Relaxed structures: I4/mmm In(110) on I4/mcm Mo5Ge3(110)

3 cells of In(110) on 1 of Mo5Ge3(110), with [001] along [001]; the film is strained by +4.9% and −0.9% in the plane and −3.3% along its normal. The learned potential PET-MAD placed the film on the substrate, for up to three pairs of terminations. DFT then relaxed up to 6 Å on each side of the interface, with the rest of the substrate held and the rest of the film rigid, and the same atoms of each slab alone.

The interface (Ge12In15Mo20), relaxed in r2SCAN+rVV10:
47
Lattice="4.953 0 0 2.4765 6.952 0 0 0 38.4" pbc="T T F"
Ge 3.71 0.004 7.262
Ge 3.71 6.951 7.257
Ge 4.959 3.475 8.223
Mo 2.476 2.094 8.378
Mo 2.477 4.859 8.378
Mo 4.951 1.11 9.36
Mo 4.955 5.843 9.366
Ge 2.473 1.118 10.724
Mo 3.725 3.475 10.698
Mo 6.177 3.477 10.7
Ge 2.478 5.837 10.724
Mo 4.951 1.07 12.077
Mo 4.953 5.882 12.075
Ge 4.953 3.476 13.037
Mo 2.477 2.135 13.118
Mo 2.477 4.817 13.118
Ge 1.238 0 14.178
Ge 3.715 0 14.178
Mo 4.933 2.129 15.24
Mo 4.963 4.818 15.239
Ge 2.483 3.473 15.305
Mo 2.489 1.07 16.331
Mo 2.453 5.879 16.328
Mo 1.286 3.467 17.619
Ge 4.961 1.116 17.654
Mo 3.744 3.474 17.652
Ge 4.931 5.827 17.652
Mo 2.487 1.076 19.002
Mo 2.423 5.862 18.995
Mo 5.016 2.231 19.94
Mo 5.064 4.736 19.948
Ge 2.513 3.468 20.053
In 3.52 6.432 21.579
In 3.5 0.7 21.731
In 4.756 3.488 22.596
In 0.341 0.841 24.349
In 2.362 3.169 24.335
In 5.379 5.877 24.368
In 3.769 1.841 26.951
In 6.245 4.158 26.951
In 3.769 6.475 26.951
In 1.292 1.835 29.208
In 3.769 4.152 29.208
In 6.245 6.469 29.208
In 3.768 1.838 31.491
In 6.244 4.156 31.491
In 3.768 6.473 31.491

The strained slab of I4/mmm In(110) alone (In15), relaxed in r2SCAN+rVV10:
15
Lattice="4.953 0 0 2.4765 6.952 0 0 0 22.4" pbc="T T F"
In 3.149 1.226 6.616
In 5.626 3.544 6.615
In 3.149 5.861 6.616
In 0.673 1.226 8.878
In 3.149 3.543 8.878
In 5.626 5.861 8.878
In 3.151 1.224 11.2
In 5.627 3.542 11.2
In 3.151 5.859 11.2
In 0.674 1.219 13.456
In 3.151 3.536 13.456
In 5.627 5.853 13.456
In 3.15 1.222 15.739
In 5.626 3.54 15.739
In 3.15 5.857 15.739

The interface (Ge12In15Mo20), relaxed in r2SCAN+rVV10:
47
Lattice="4.953 0 0 2.4765 6.952 0 0 0 38.4" pbc="T T F"
Ge 3.707 0 7.104
Ge 4.962 3.472 7.87
Mo 2.499 2.094 8.115
Mo 2.456 4.859 8.117
Mo 5.069 1.089 9.031
Mo 4.838 5.86 9.039
Ge 2.513 1.117 10.427
Mo 3.731 3.465 10.361
Mo 6.174 3.487 10.365
Ge 2.438 5.838 10.427
Mo 4.955 1.069 11.748
Mo 4.948 5.884 11.748
Ge 4.953 3.476 12.718
Mo 2.477 2.135 12.8
Mo 2.477 4.817 12.8
Ge 1.238 0 13.859
Ge 3.715 0 13.859
Mo 4.953 2.135 14.918
Mo 4.953 4.817 14.918
Ge 2.477 3.476 14.999
Mo 2.502 1.073 15.995
Mo 2.444 5.896 16.005
Mo 3.703 3.476 17.335
Mo 6.188 3.472 17.33
Ge 4.919 5.82 17.307
Ge 4.967 1.147 17.352
Mo 2.53 1.074 18.644
Mo 2.396 5.873 18.652
Mo 4.968 4.784 19.643
Mo 4.928 2.174 19.733
Ge 2.466 3.49 19.726
Ge 3.753 6.903 20.639
In 6.324 6.376 21.634
In 2.272 1.983 22.19
In 4.664 3.816 22.306
In 2.756 4.966 24.339
In 2.887 0.077 24.554
In 5.496 2.403 24.758
In 0.434 0.101 26.87
In 2.91 2.418 26.87
In 5.387 4.735 26.87
In 2.91 0.095 29.126
In 5.387 2.412 29.126
In 2.91 4.73 29.126
In 0.433 0.099 31.409
In 2.909 2.416 31.409
In 5.386 4.733 31.409

The interface (Ge12In15Mo20), relaxed in r2SCAN+rVV10:
47
Lattice="4.953 0 0 2.4765 6.952 0 0 0 38.4" pbc="T T F"
Ge 4.96 3.475 7.289
Mo 2.48 2.276 7.569
Mo 2.482 4.679 7.57
Mo 4.955 1.153 8.466
Mo 4.956 5.801 8.47
Ge 2.473 1.099 9.778
Mo 3.724 3.475 9.752
Mo 6.177 3.477 9.751
Ge 2.476 5.855 9.779
Mo 4.951 1.083 11.109
Mo 4.954 5.869 11.108
Ge 4.952 3.477 12.112
Mo 2.477 2.139 12.159
Mo 2.477 4.812 12.16
Ge 1.238 0 13.235
Ge 3.715 0 13.235
Mo 4.953 2.135 14.294
Mo 4.953 4.817 14.294
Ge 2.477 3.476 14.376
Mo 2.5 1.055 15.351
Mo 2.459 5.899 15.355
Ge 4.972 1.147 16.7
Mo 1.248 3.481 16.71
Mo 3.702 3.477 16.729
Ge 4.944 5.81 16.698
Mo 2.505 1.104 18.009
Mo 2.452 5.851 18.011
Mo 4.935 2.182 19.084
Ge 2.432 3.471 19.148
Mo 4.977 4.783 19.079
Ge 3.735 0.041 20.118
Ge 3.739 6.923 20.086
In 3.911 3.488 21.658
In 1.338 1.626 22.245
In 6.332 5.312 22.242
In 3.782 5.858 24.244
In 3.717 1.144 24.281
In 6.128 3.473 24.699
In 1.227 1.169 26.792
In 3.704 3.487 26.792
In 6.18 5.804 26.792
In 3.704 1.164 29.048
In 6.18 3.481 29.048
In 3.704 5.798 29.048
In 1.226 1.167 31.331
In 3.703 3.485 31.331
In 6.179 5.802 31.331
